Relaxed surfaces of Na4TaBi3O12 (R-3)

Miller indices refer to the conventional cell with roughly a = 11.1 Å, c = 15.8 Å. A slab's termination, or an adsorbate's site, needn't be the most stable one. Unless it was free, the lattice is the bulk crystal's, which may come from another functional.

A (0001) slab (12 Bi, 16 Na, 48 O and 4 Ta atoms), relaxed in r2SCAN:
80
Lattice="11.0769 0 0 -5.5384 9.5929 0 0 0 24.6669" pbc="T T F"
Na 0 0 7.78
Na 5.608 0.038 7.78
Na 2.767 4.717 7.78
Na 8.24 4.838 7.78
O 1.027 1.871 8.481
O -1.703 3.04 8.507
O 0.639 4.84 8.519
O -1.666 6.62 8.519
O 3.757 6.598 8.507
O 1.028 7.726 8.519
O -4.431 7.767 8.481
O -2.054 9.547 8.507
O 3.404 9.547 8.481
O 6.516 1.934 8.561
O 3.955 2.983 8.561
O 6.144 4.676 8.561
Ta 0 6.395 9.492
Bi 2.793 1.61 9.579
Bi 8.286 1.614 9.579
Bi 5.536 6.369 9.579
Bi 0 3.221 9.768
Ta 5.538 3.198 9.85
Bi -2.749 7.982 9.768
Bi 2.749 7.983 9.768
O -0.62 4.925 10.799
O 1.583 6.593 10.799
O -0.963 7.667 10.799
O 2.104 0.063 10.864
O 7.589 0.055 10.852
O 9.971 1.791 10.864
O 4.493 1.875 10.852
O 1.792 2.993 10.852
O 7.206 2.953 10.852
O 4.916 4.764 10.852
O 7.235 6.544 10.852
O 4.541 7.74 10.864
Na -2.729 4.749 11.865
Na 2.79 4.855 11.865
Na -0.061 9.581 11.865
Na 0 0 11.955
Na 0 6.395 12.712
Na 8.287 1.54 12.802
Na 2.729 1.646 12.802
Na 5.6 6.407 12.802
O 6.161 1.631 13.815
O -1.792 3.402 13.815
O 3.87 3.442 13.815
O 6.584 4.52 13.815
O 1.106 4.605 13.803
O -2.104 6.333 13.803
O 3.488 6.34 13.815
O 0.998 8.248 13.803
O -1.696 9.444 13.815
O 0.62 1.47 13.868
O -4.575 8.321 13.868
O 3.955 9.395 13.868
Ta 5.538 3.198 14.817
Bi 0 3.174 14.899
Bi -2.789 8.006 14.899
Bi 2.79 8.005 14.899
Bi 5.541 0.026 15.088
Bi 2.79 4.781 15.088
Bi 8.284 4.786 15.088
Ta 0 0 15.175
O -0.639 1.555 16.147
O 4.932 1.719 16.106
O 7.122 3.412 16.106
O 4.561 4.462 16.106
O 4.511 8.262 16.147
O -3.872 9.368 16.147
O 1.703 3.355 16.159
O -1.027 4.524 16.186
O -3.484 6.441 16.159
O 2.134 6.441 16.186
O -1.107 8.221 16.186
O 1.782 9.39 16.159
Na 2.837 1.557 16.887
Na 8.31 1.678 16.887
Na 0 6.395 16.886
Na 5.469 6.357 16.887
